Relaxed structures: P63/mmc Ti2AlN(0001) on Pbcn FeAl3Si2(001)

15 cells of Ti2AlN(0001) on 3 of FeAl3Si2(001), with [11-20] along [110]; the film is strained by −1.0% and −4.7% in the plane and +1.8% along its normal. The learned potential PET-MAD placed the film on the substrate, for up to three pairs of terminations. DFT then relaxed up to 6 Å on each side of the interface, with the rest of the substrate held and the rest of the film rigid, and the same atoms of each slab alone.

The interface (84 Al, 18 Fe, 30 N, 36 Si and 60 Ti atoms), relaxed in r2SCAN+rVV10:
228
Lattice="6.0116 6.0138 0 -12.0232 6.0138 0 0 0 40.32" pbc="T T F"
Al -3.433 3.066 6.983
Al 2.578 3.066 6.983
Al -11.564 6.054 6.977
Al -5.552 6.054 6.977
Al 0.459 6.054 6.977
Al -3.433 9.08 6.983
Al -0.92 2.245 8.247
Al -6.932 8.259 8.247
Al -0.92 8.259 8.247
Al -8.095 5.256 8.252
Al -2.084 5.256 8.252
Al 3.928 5.256 8.252
Si -5.109 4.074 8.64
Si 0.903 4.074 8.64
Si -9.913 7.087 8.637
Si -3.901 7.087 8.637
Si 2.11 7.087 8.637
Si -5.109 10.088 8.64
Fe 0.028 0.127 9.423
Fe -3.026 3.136 9.43
Fe 2.986 3.136 9.43
Fe -5.984 6.141 9.423
Fe 0.028 6.141 9.423
Fe -3.026 9.15 9.43
Si -1.962 1.097 10.288
Si -7.051 4.097 10.287
Si -1.039 4.097 10.287
Si -7.973 7.111 10.288
Si -1.962 7.111 10.288
Si -7.051 10.111 10.287
Al 0.774 2.235 10.493
Al -9.789 5.25 10.493
Al -3.777 5.25 10.493
Al 2.235 5.25 10.493
Al -5.237 8.248 10.493
Al 0.775 8.248 10.493
Al -3.031 2.996 11.757
Al 2.981 2.996 11.757
Al -5.992 5.997 11.754
Al 0.02 5.997 11.754
Al -3.031 9.01 11.757
Al -5.992 12.011 11.754
Al -6.854 3.808 13.032
Al -0.843 3.808 13.032
Al -8.175 6.815 13.032
Al -2.163 6.815 13.032
Al 3.848 6.815 13.032
Al -6.854 9.822 13.032
Si 0.983 1.973 13.2
Si -3.989 4.98 13.2
Si 2.023 4.98 13.2
Si -5.029 7.987 13.2
Si 0.983 7.987 13.2
Si -3.989 10.994 13.2
Fe -3.006 2.938 14.096
Fe -6.012 5.945 14.096
Fe 0 5.945 14.096
Fe -9.017 8.952 14.096
Fe -3.006 8.952 14.096
Fe -6.012 11.959 14.096
Si -0.983 1.973 14.992
Si -8.034 4.98 14.992
Si -2.023 4.98 14.992
Si 3.989 4.98 14.992
Si -6.995 7.987 14.992
Si -0.983 7.987 14.992
Al -5.171 9.805 15.113
Al -5.186 3.848 15.172
Al 0.857 3.82 15.197
Al -9.84 6.826 15.153
Al -3.877 6.788 15.157
Al 2.176 6.836 15.182
Al -3.004 9.019 16.385
Al -6.029 12.004 16.36
Al -3.024 3.075 16.468
Al 0.034 6.045 16.505
Al -6.037 6.116 16.519
Al -8.992 8.989 16.509
Al -0.813 2.27 17.603
Al -8.245 5.212 17.647
Al 3.893 5.209 17.677
Al -0.811 8.316 17.674
Si -5.144 9.922 17.722
Si -5.07 4.106 17.831
Al -2.128 5.267 17.776
Si -10.048 7.004 17.841
Si -3.952 7.012 17.845
Si 2.091 7.085 17.902
Si 0.998 4.07 17.995
Al -6.985 8.142 18.021
Fe -0.049 0.078 18.583
Fe -3.051 9.064 18.636
Fe -2.864 3.126 18.828
Fe 0.031 6.198 18.943
Fe 2.978 3.093 18.956
Fe -6.147 6.037 18.997
Si -1.728 1.16 19.684
Al 0.754 2.087 19.731
Al -4.974 2.493 19.722
Si -0.897 4.215 19.712
Al 2.349 5.37 19.731
Al -4.312 10.979 19.736
Al -3.918 5.221 19.774
Si -8.521 6.916 19.794
Si -1.794 7.412 19.768
Al -4.977 8.115 19.791
Si -6.881 10.227 19.761
Si -7.687 4.307 19.863
Ti -0.096 0.151 21.672
Ti -1.752 5.779 21.81
Ti -2.547 8.652 21.827
Ti -0.942 2.898 21.856
Ti -3.719 3.713 21.941
Ti 3.857 4.203 21.931
Ti -6.417 4.585 21.907
Ti 0.99 4.945 21.881
Ti 3.053 6.976 21.887
Ti -7.184 7.435 21.861
Ti 1.981 2.158 21.957
Ti -9.224 5.449 21.964
Ti -4.51 6.575 21.969
Ti 0.192 7.748 21.963
Ti -5.314 9.466 21.973
N -1.323 1.326 23.08
N -4.153 2.136 23.124
N 0.684 3.335 23.068
N -2.109 4.148 23.08
N 2.657 5.367 23.113
N -7.635 5.81 23.104
N -0.149 6.136 23.088
N -10.51 6.59 23.067
N -2.901 6.995 23.084
N -8.462 8.587 23.1
N -0.923 8.998 23.089
N -3.685 9.831 23.106
N -6.527 10.63 23.099
N -4.864 4.959 23.151
N -5.67 7.813 23.156
Ti 0.297 1.739 24.245
Ti -2.515 2.544 24.274
Ti -5.316 3.359 24.307
Ti 2.295 3.755 24.294
Ti -8.087 4.184 24.292
Ti -0.51 4.538 24.267
Ti -3.278 5.365 24.291
Ti 4.301 5.77 24.263
Ti -6.08 6.182 24.316
Ti 1.477 6.547 24.285
Ti -8.875 6.989 24.299
Ti -1.308 7.364 24.288
Ti -4.069 8.203 24.292
Ti -6.899 8.995 24.301
Ti -4.897 11.017 24.277
Al -0.07 0.138 26.551
Al 1.934 2.143 26.551
Al -0.871 2.944 26.551
Al -3.677 3.746 26.551
Al 3.938 4.147 26.551
Al -6.482 4.548 26.551
Al 1.132 4.949 26.551
Al -9.288 5.35 26.551
Al -1.673 5.751 26.551
Al -4.478 6.553 26.551
Al 3.136 6.954 26.551
Al -7.284 7.354 26.551
Al 0.331 7.755 26.551
Al -2.475 8.557 26.551
Al -5.28 9.359 26.551
Ti 0.323 1.749 28.784
Ti -2.483 2.55 28.784
Ti -5.288 3.352 28.784
Ti 2.326 3.753 28.784
Ti -8.094 4.154 28.784
Ti -0.479 4.555 28.784
Ti -3.284 5.357 28.784
Ti 4.33 5.758 28.784
Ti -6.09 6.159 28.784
Ti 1.525 6.56 28.784
Ti -8.895 6.96 28.784
Ti -1.281 7.361 28.784
Ti -4.086 8.163 28.784
Ti -6.891 8.965 28.784
Ti -4.888 10.97 28.784
N -1.287 1.354 29.977
N -4.092 2.156 29.977
N 0.717 3.359 29.977
N -2.088 4.16 29.977
N -4.894 4.962 29.977
N 2.721 5.363 29.977
N -7.699 5.764 29.977
N -0.084 6.165 29.977
N -10.505 6.566 29.977
N -2.89 6.967 29.977
N -5.695 7.769 29.977
N -8.501 8.571 29.977
N -0.886 8.972 29.977
N -3.691 9.773 29.977
N -6.497 10.575 29.977
Ti -0.09 0.157 31.169
Ti 1.914 2.162 31.169
Ti -0.891 2.964 31.169
Ti -3.697 3.766 31.169
Ti 3.918 4.167 31.169
Ti -6.502 4.567 31.169
Ti 1.113 4.968 31.169
Ti -9.307 5.369 31.169
Ti -1.693 5.77 31.169
Ti -4.498 6.572 31.169
Ti 3.117 6.973 31.169
Ti -7.304 7.374 31.169
Ti 0.311 7.775 31.169
Ti -2.494 8.577 31.169
Ti -5.3 9.378 31.169
Al 0.302 1.777 33.422
Al -2.504 2.579 33.422
Al -5.309 3.381 33.422
Al 2.305 3.782 33.422
Al -8.115 4.183 33.422
Al -0.5 4.583 33.422
Al -3.305 5.385 33.422
Al 4.309 5.786 33.422
Al -6.111 6.187 33.422
Al 1.504 6.588 33.422
Al -8.916 6.989 33.422
Al -1.302 7.39 33.422
Al -4.107 8.192 33.422
Al -6.912 8.993 33.422
Al -4.909 10.998 33.422

The strained slab of P63/mmc Ti2AlN(0001) alone (30 Al, 30 N and 60 Ti atoms), relaxed in r2SCAN+rVV10:
120
Lattice="6.0116 6.0138 0 -12.0232 6.0138 0 0 0 25.6" pbc="T T F"
Ti -0.121 0.181 7.051
Ti 1.883 2.186 7.051
Ti -0.922 2.988 7.051
Ti -3.728 3.789 7.051
Ti 3.887 4.19 7.051
Ti -6.533 4.591 7.051
Ti 1.082 4.992 7.051
Ti -9.338 5.393 7.051
Ti -1.724 5.794 7.051
Ti -4.529 6.596 7.051
Ti 3.086 6.997 7.051
Ti -7.335 7.398 7.051
Ti 0.28 7.798 7.051
Ti -2.525 8.6 7.051
Ti -5.331 9.402 7.051
N -1.317 1.376 8.221
N -4.123 2.178 8.221
N 0.687 3.381 8.221
N -2.119 4.183 8.221
N -4.924 4.984 8.221
N 2.69 5.385 8.221
N -7.73 5.786 8.221
N -0.115 6.187 8.221
N -10.535 6.588 8.221
N -2.92 6.989 8.221
N -5.726 7.791 8.221
N -8.531 8.593 8.221
N -0.917 8.994 8.221
N -3.722 9.795 8.221
N -6.527 10.597 8.221
Ti 0.289 1.772 9.411
Ti -2.516 2.574 9.411
Ti -5.321 3.376 9.411
Ti 2.293 3.776 9.411
Ti -8.127 4.177 9.411
Ti -0.512 4.578 9.411
Ti -3.317 5.38 9.411
Ti 4.297 5.781 9.411
Ti -6.123 6.182 9.411
Ti 1.492 6.583 9.411
Ti -8.928 6.984 9.411
Ti -1.314 7.385 9.411
Ti -4.119 8.187 9.411
Ti -6.924 8.988 9.412
Ti -4.921 10.993 9.411
Al -0.094 0.154 11.678
Al 1.91 2.158 11.678
Al -0.896 2.96 11.678
Al -3.701 3.762 11.678
Al 3.914 4.163 11.678
Al -6.506 4.564 11.678
Al 1.108 4.965 11.678
Al -9.312 5.366 11.678
Al -1.697 5.767 11.678
Al -4.503 6.569 11.678
Al 3.112 6.969 11.678
Al -7.308 7.37 11.678
Al 0.307 7.771 11.678
Al -2.499 8.573 11.678
Al -5.304 9.375 11.678
Ti 0.298 1.765 13.911
Ti -2.507 2.566 13.911
Ti -5.312 3.368 13.911
Ti 2.302 3.769 13.911
Ti -8.118 4.17 13.911
Ti -0.503 4.571 13.911
Ti -3.309 5.373 13.911
Ti 4.306 5.774 13.911
Ti -6.114 6.175 13.911
Ti 1.501 6.576 13.911
Ti -8.919 6.976 13.911
Ti -1.305 7.377 13.911
Ti -4.11 8.179 13.911
Ti -6.915 8.981 13.911
Ti -4.912 10.986 13.911
N -1.311 1.37 15.103
N -4.116 2.172 15.103
N 0.693 3.375 15.103
N -2.112 4.176 15.103
N -4.918 4.978 15.103
N 2.697 5.379 15.103
N -7.723 5.78 15.103
N -0.109 6.181 15.103
N -10.529 6.582 15.103
N -2.914 6.983 15.103
N -5.719 7.785 15.103
N -8.525 8.586 15.103
N -0.91 8.988 15.103
N -3.716 9.789 15.103
N -6.521 10.591 15.103
Ti -0.114 0.173 16.296
Ti 1.89 2.178 16.296
Ti -0.915 2.98 16.296
Ti -3.721 3.781 16.296
Ti 3.894 4.182 16.296
Ti -6.526 4.583 16.296
Ti 1.089 4.984 16.296
Ti -9.332 5.385 16.296
Ti -1.717 5.786 16.296
Ti -4.522 6.588 16.296
Ti 3.092 6.989 16.296
Ti -7.328 7.39 16.296
Ti 0.287 7.791 16.296
Ti -2.518 8.592 16.296
Ti -5.324 9.394 16.296
Al 0.277 1.793 18.548
Al -2.528 2.595 18.548
Al -5.333 3.397 18.548
Al 2.281 3.798 18.548
Al -8.139 4.198 18.548
Al -0.524 4.599 18.548
Al -3.329 5.401 18.548
Al 4.285 5.802 18.548
Al -6.135 6.203 18.548
Al 1.48 6.604 18.548
Al -8.94 7.005 18.548
Al -1.326 7.406 18.548
Al -4.131 8.208 18.548
Al -6.936 9.009 18.548
Al -4.933 11.014 18.548

The interface (84 Al, 18 Fe, 30 N, 36 Si and 60 Ti atoms), relaxed in r2SCAN+rVV10:
228
Lattice="6.0116 6.0138 0 -12.0232 6.0138 0 0 0 40.32" pbc="T T F"
Al -3.277 3.013 6.792
Al 2.734 3.013 6.792
Al -3.277 9.027 6.792
Al -0.86 2.199 8.013
Al -8.082 5.255 8.033
Al -2.071 5.255 8.033
Al 3.941 5.255 8.033
Al -6.872 8.213 8.013
Al -0.86 8.213 8.013
Si -5.095 4.112 8.334
Si 0.917 4.112 8.334
Si -9.994 7.021 8.283
Si -3.983 7.021 8.283
Si 2.029 7.021 8.283
Si -5.095 10.126 8.334
Fe 0.021 0.113 9.133
Fe -5.99 6.127 9.133
Fe 0.021 6.127 9.133
Fe -3.004 3.127 9.204
Fe 3.007 3.127 9.204
Fe -3.004 9.141 9.204
Si -2.005 1.086 9.993
Si -7.019 4.065 10.013
Si -1.008 4.065 10.013
Si -8.017 7.1 9.993
Si -2.005 7.1 9.993
Si -7.019 10.079 10.013
Al 0.827 2.229 10.18
Al -9.796 5.239 10.218
Al -3.785 5.239 10.218
Al 2.227 5.239 10.218
Al -5.185 8.243 10.18
Al 0.827 8.243 10.18
Al -3.024 2.997 11.492
Al 2.987 2.997 11.492
Al -6.008 6.006 11.461
Al 0.003 6.006 11.461
Al -3.024 9.011 11.492
Al -6.008 12.02 11.461
Al -6.854 3.808 12.755
Al -0.843 3.808 12.755
Al -8.175 6.815 12.755
Al -2.163 6.815 12.755
Al 3.848 6.815 12.755
Al -6.854 9.822 12.755
Si 0.983 1.973 12.923
Si -3.989 4.98 12.923
Si 2.023 4.98 12.923
Si -5.029 7.987 12.923
Si 0.983 7.987 12.923
Si -3.989 10.994 12.923
Fe -3.006 2.938 13.819
Fe -6.012 5.945 13.819
Fe 0 5.945 13.819
Fe -9.017 8.952 13.819
Fe -3.006 8.952 13.819
Fe -6.012 11.959 13.819
Si -0.983 1.973 14.715
Si -8.034 4.98 14.715
Si -2.023 4.98 14.715
Si 3.989 4.98 14.715
Si -6.995 7.987 14.715
Si -0.983 7.987 14.715
Al -5.169 3.808 14.883
Al 0.843 3.808 14.883
Al -9.86 6.815 14.883
Al -3.848 6.815 14.883
Al 2.163 6.815 14.883
Al -5.169 9.822 14.883
Al -2.989 9.067 16.133
Al -0.006 0.061 16.187
Al -3.041 3.046 16.232
Al -6.007 6.048 16.155
Al -0.018 6.075 16.224
Al -8.985 9.016 16.188
Al -0.76 2.249 17.426
Al -6.792 8.265 17.403
Si -5.105 10.184 17.422
Si 1.024 3.995 17.478
Al -2.155 5.221 17.533
Al 3.8 5.247 17.455
Si -3.921 7.018 17.467
Al -7.948 5.025 17.59
Si -9.834 6.949 17.56
Si 2.003 7.046 17.565
Si -5.126 4.002 17.686
Al -1.097 8.132 17.763
Fe -5.87 6.231 18.433
Fe -3.425 9.148 18.366
Fe -8.954 9.059 18.533
Fe -2.874 3.034 18.61
Fe 0.003 6.011 18.612
Fe -11.91 6.064 18.584
Al 1.436 1.795 19.742
Si -1.189 4.232 19.719
Al 1.421 4.449 19.812
Al -3.914 4.891 19.761
Al -9.145 5.648 19.765
Si -7.196 7.901 19.84
Al 0.665 8.433 19.835
Si -1.031 1.749 19.85
Al 4.372 4.659 19.854
Al 2.715 6.847 19.895
Al -4.355 7.511 19.864
Si -5.116 10.108 19.885
Si -1.62 6.744 20.05
Al -2.059 9.258 20.105
Si -6.472 5.155 20.175
Ti -2.406 3.269 21.869
Ti 0.396 2.575 22.019
Ti -0.361 5.315 21.999
Ti -10.795 5.76 21.976
Ti 4.438 6.511 22.045
Ti -8.788 7.725 21.965
Ti -5.189 4.107 22.128
Ti 2.517 4.534 22.104
Ti -3.148 6.14 22.071
Ti -5.959 6.911 22.072
Ti -3.947 8.969 22.113
Ti -6.697 9.668 22.053
Ti -7.979 4.928 22.164
Ti 1.608 7.302 22.211
Ti -1.138 8.102 22.195
N -1.181 2.129 23.227
N -1.965 4.898 23.209
N -10.401 7.357 23.228
N -8.353 9.317 23.24
N -6.362 11.333 23.234
N -3.962 2.909 23.269
N -6.778 3.73 23.341
N 0.843 4.129 23.263
N -4.765 5.725 23.282
N 2.864 6.118 23.304
N -7.586 6.558 23.272
N 0.024 6.894 23.335
N -2.77 7.73 23.309
N -5.553 8.524 23.288
N -3.597 10.573 23.29
Ti 0.033 0.927 24.412
Ti 2.043 2.923 24.423
Ti -0.779 3.728 24.414
Ti -3.564 4.52 24.436
Ti 4.059 4.92 24.447
Ti -9.201 6.163 24.446
Ti -2.757 1.73 24.453
Ti -6.378 5.349 24.492
Ti 1.239 5.71 24.482
Ti -1.58 6.509 24.473
Ti -4.377 7.333 24.475
Ti -7.18 8.142 24.45
Ti 0.438 8.54 24.506
Ti -2.382 9.349 24.503
Ti -5.177 10.153 24.457
Al 0.413 2.545 26.721
Al -2.392 3.347 26.721
Al -5.198 4.149 26.721
Al 2.417 4.55 26.721
Al -8.003 4.95 26.721
Al -0.388 5.351 26.721
Al -10.808 5.752 26.721
Al -3.194 6.153 26.721
Al 4.421 6.554 26.721
Al -5.999 6.955 26.721
Al 1.616 7.356 26.721
Al -8.805 7.757 26.721
Al -1.19 8.158 26.721
Al -3.995 8.96 26.721
Al -6.801 9.761 26.721
Ti 0.019 0.933 28.954
Ti -2.786 1.735 28.954
Ti 2.023 2.938 28.954
Ti -0.782 3.739 28.954
Ti -3.587 4.541 28.954
Ti 4.027 4.942 28.954
Ti -6.393 5.343 28.954
Ti 1.222 5.744 28.954
Ti -9.198 6.145 28.954
Ti -1.584 6.546 28.954
Ti -4.389 7.348 28.954
Ti -7.194 8.149 28.954
Ti 0.42 8.55 28.954
Ti -2.385 9.352 28.954
Ti -5.191 10.154 28.954
N -1.176 2.129 30.146
N -3.982 2.931 30.146
N -6.787 3.733 30.146
N 0.827 4.134 30.146
N -1.978 4.936 30.146
N -4.783 5.738 30.146
N 2.831 6.139 30.146
N -7.589 6.54 30.146
N 0.026 6.94 30.146
N -10.394 7.341 30.146
N -2.78 7.742 30.146
N -5.585 8.544 30.146
N -8.39 9.346 30.146
N -3.581 10.549 30.146
N -6.386 11.351 30.146
Ti 0.433 2.525 31.339
Ti -2.373 3.327 31.339
Ti -5.178 4.129 31.339
Ti 2.436 4.53 31.339
Ti -7.984 4.931 31.339
Ti -0.369 5.332 31.339
Ti -10.789 5.733 31.339
Ti -3.174 6.134 31.339
Ti 4.44 6.534 31.339
Ti -5.98 6.935 31.339
Ti 1.635 7.336 31.339
Ti -8.785 7.737 31.339
Ti -1.17 8.138 31.339
Ti -3.976 8.94 31.339
Ti -6.781 9.742 31.339
Al 0.048 0.912 33.592
Al -2.757 1.714 33.592
Al 2.052 2.917 33.592
Al -0.754 3.718 33.592
Al -3.559 4.52 33.592
Al 4.056 4.921 33.592
Al -6.364 5.322 33.592
Al 1.25 5.723 33.592
Al -9.17 6.124 33.592
Al -1.555 6.525 33.592
Al -4.361 7.327 33.592
Al -7.166 8.129 33.592
Al 0.449 8.529 33.592
Al -2.357 9.331 33.592
Al -5.162 10.133 33.592

The interface (84 Al, 18 Fe, 30 N, 36 Si and 60 Ti atoms), relaxed in r2SCAN+rVV10:
228
Lattice="6.0116 6.0138 0 -12.0232 6.0138 0 0 0 40.32" pbc="T T F"
Al -0.895 2.239 7.215
Al -8.126 5.245 7.22
Al -2.114 5.245 7.22
Al 3.898 5.245 7.22
Al -6.907 8.252 7.215
Al -0.895 8.252 7.215
Si -5.08 4.057 7.492
Si 0.932 4.057 7.492
Si -9.948 7.061 7.484
Si -3.937 7.061 7.484
Si 2.075 7.061 7.484
Si -5.08 10.071 7.492
Fe 0.033 0.107 8.262
Fe -3.033 3.115 8.262
Fe 2.979 3.115 8.262
Fe -5.979 6.121 8.262
Fe 0.033 6.121 8.262
Fe -3.033 9.128 8.262
Si -1.998 1.059 9.149
Si -7.019 4.059 9.148
Si -1.007 4.059 9.148
Si -8.009 7.072 9.149
Si -1.998 7.072 9.149
Si -7.019 10.073 9.148
Al 0.799 2.217 9.34
Al -9.814 5.23 9.342
Al -3.803 5.23 9.342
Al 2.209 5.23 9.342
Al -5.213 8.231 9.34
Al 0.799 8.231 9.34
Al -3.009 2.993 10.584
Al -6.012 5.995 10.584
Al 0 5.995 10.584
Al -9.021 9.007 10.584
Al -3.009 9.007 10.584
Al -6.012 12.009 10.584
Al -6.854 3.808 11.861
Al -0.843 3.808 11.861
Al -8.175 6.815 11.861
Al -2.163 6.815 11.861
Al 3.848 6.815 11.861
Al -6.854 9.822 11.861
Si 0.983 1.973 12.029
Si -3.989 4.98 12.029
Si 2.023 4.98 12.029
Si -5.029 7.987 12.029
Si 0.983 7.987 12.029
Si -3.989 10.994 12.029
Fe -3.006 2.938 12.925
Fe -6.012 5.945 12.925
Fe 0 5.945 12.925
Fe -9.017 8.952 12.925
Fe -3.006 8.952 12.925
Fe -6.012 11.959 12.925
Si -0.983 1.973 13.821
Si -8.034 4.98 13.821
Si -2.023 4.98 13.821
Si 3.989 4.98 13.821
Si -6.995 7.987 13.821
Si -0.983 7.987 13.821
Al -5.169 3.808 13.989
Al 0.843 3.808 13.989
Al -9.86 6.815 13.989
Al -3.848 6.815 13.989
Al 2.163 6.815 13.989
Al -5.169 9.822 13.989
Al -9.089 8.937 15.243
Al -6.064 11.895 15.221
Al -5.974 6.015 15.335
Al -0.118 6.057 15.32
Al -2.933 9.014 15.271
Al -2.971 3.188 15.362
Al 0.138 2.349 16.141
Al 3.545 5.232 16.331
Al -6.917 8.172 16.574
Al -0.608 8.559 16.605
Al -8.168 5.252 16.663
Si 1.884 7.208 16.657
Si -4.868 10.108 16.716
Si -9.864 7.019 16.806
Si -4.933 4.289 16.908
Si -4.389 7.391 17.005
Al -1.381 4.447 17.132
Si 1.187 4.312 17.201
Fe 0.059 0.182 17.445
Si -1.802 1.365 17.419
Fe 3.082 3.119 17.509
Fe -2.919 9.232 17.551
Fe -3.133 3.052 17.709
Fe -6.258 6.211 17.722
Fe 0.088 6.259 17.662
Si -2.166 6.96 17.687
Si -6.91 10.202 18.015
Si -8.258 7.194 19.035
Al 1.185 2.001 19.076
Si -7.302 4.346 19.112
Al -10.126 5.124 19.056
Al 2.134 6.984 19.271
Al -6.047 8.418 19.349
Al -4.639 3.615 19.457
Al 2.886 4.254 19.472
Al -2.54 5.274 19.489
Al -0.596 7.671 19.492
Al -1.629 2.856 19.557
Si 0.135 4.911 19.608
Al -4.952 6.199 19.568
Al 5.056 6.191 19.562
Al -3.326 8.34 19.594
Ti -6.966 6.035 21.499
Ti -9.771 6.799 21.484
Ti -6.19 3.223 21.615
Ti 1.416 3.621 21.603
Ti 3.444 5.648 21.619
Ti -7.784 8.807 21.589
Ti -2.943 10.035 21.605
Ti -5.752 10.781 21.572
Ti -0.53 1.619 21.684
Ti -3.365 2.425 21.688
Ti -1.342 4.435 21.725
Ti -4.135 5.17 21.733
Ti 0.651 6.444 21.686
Ti -2.156 7.186 21.705
Ti -4.931 7.983 21.695
N -2.151 1.216 22.846
N -5.787 4.824 22.835
N 1.847 5.218 22.828
N -8.563 5.635 22.751
N -11.361 6.394 22.781
N -6.583 7.613 22.804
N -9.381 8.413 22.762
N -1.767 8.831 22.841
N -4.555 9.628 22.814
N -7.375 10.424 22.785
N -0.148 3.223 22.87
N -2.95 4.002 22.917
N -0.942 6.028 22.901
N -3.76 6.804 22.896
N 1.038 8.047 22.865
Ti 1.066 1.995 23.997
Ti 3.051 4.007 23.987
Ti -7.388 4.441 23.997
Ti -10.169 5.231 23.976
Ti 5.064 6.005 24.002
Ti -5.396 6.425 24.028
Ti 2.251 6.826 24.043
Ti -8.187 7.221 23.972
Ti -3.369 8.442 24.039
Ti -6.176 9.236 23.998
Ti -1.753 2.806 24.058
Ti -4.583 3.617 24.059
Ti 0.261 4.821 24.053
Ti -2.559 5.628 24.083
Ti -0.558 7.647 24.053
Al -0.58 1.634 26.287
Al -3.385 2.436 26.287
Al -6.191 3.238 26.287
Al 1.424 3.639 26.287
Al -1.381 4.44 26.287
Al -4.187 5.242 26.287
Al 3.428 5.643 26.287
Al -6.992 6.044 26.287
Al 0.623 6.445 26.287
Al -9.798 6.846 26.287
Al -2.183 7.247 26.287
Al -4.988 8.049 26.287
Al -7.794 8.85 26.287
Al -2.985 10.053 26.287
Al -5.79 10.855 26.287
Ti 1.03 2.026 28.52
Ti -1.775 2.828 28.52
Ti -4.581 3.63 28.52
Ti 3.034 4.031 28.52
Ti -7.386 4.432 28.52
Ti 0.229 4.833 28.52
Ti -10.191 5.234 28.52
Ti -2.577 5.635 28.52
Ti 5.038 6.036 28.52
Ti -5.382 6.437 28.52
Ti 2.233 6.838 28.52
Ti -8.188 7.238 28.52
Ti -0.573 7.639 28.52
Ti -3.378 8.441 28.52
Ti -6.184 9.243 28.52
N -2.17 1.218 29.712
N -0.166 3.223 29.712
N -2.971 4.025 29.712
N -5.777 4.827 29.712
N 1.838 5.228 29.712
N -8.582 5.628 29.712
N -0.967 6.029 29.712
N -11.387 6.43 29.712
N -3.773 6.831 29.712
N -6.578 7.633 29.712
N 1.037 8.034 29.712
N -9.383 8.435 29.712
N -1.769 8.836 29.712
N -4.574 9.638 29.712
N -7.38 10.44 29.712
Ti -0.56 1.614 30.905
Ti -3.366 2.416 30.905
Ti -6.171 3.218 30.905
Ti 1.443 3.619 30.905
Ti -1.362 4.421 30.905
Ti -4.167 5.222 30.905
Ti 3.447 5.623 30.905
Ti -6.973 6.024 30.905
Ti 0.642 6.425 30.905
Ti -9.778 6.826 30.905
Ti -2.164 7.227 30.905
Ti -4.969 8.029 30.905
Ti -7.774 8.831 30.905
Ti -2.965 10.034 30.905
Ti -5.771 10.835 30.905
Al 1.059 2.006 33.157
Al -1.747 2.807 33.157
Al -4.552 3.609 33.157
Al 3.062 4.01 33.157
Al -7.358 4.411 33.157
Al 0.257 4.812 33.157
Al -10.163 5.213 33.157
Al -2.548 5.614 33.157
Al 5.066 6.015 33.157
Al -5.354 6.416 33.157
Al 2.261 6.817 33.157
Al -8.159 7.217 33.157
Al -0.544 7.618 33.157
Al -3.35 8.42 33.157
Al -6.155 9.222 33.157
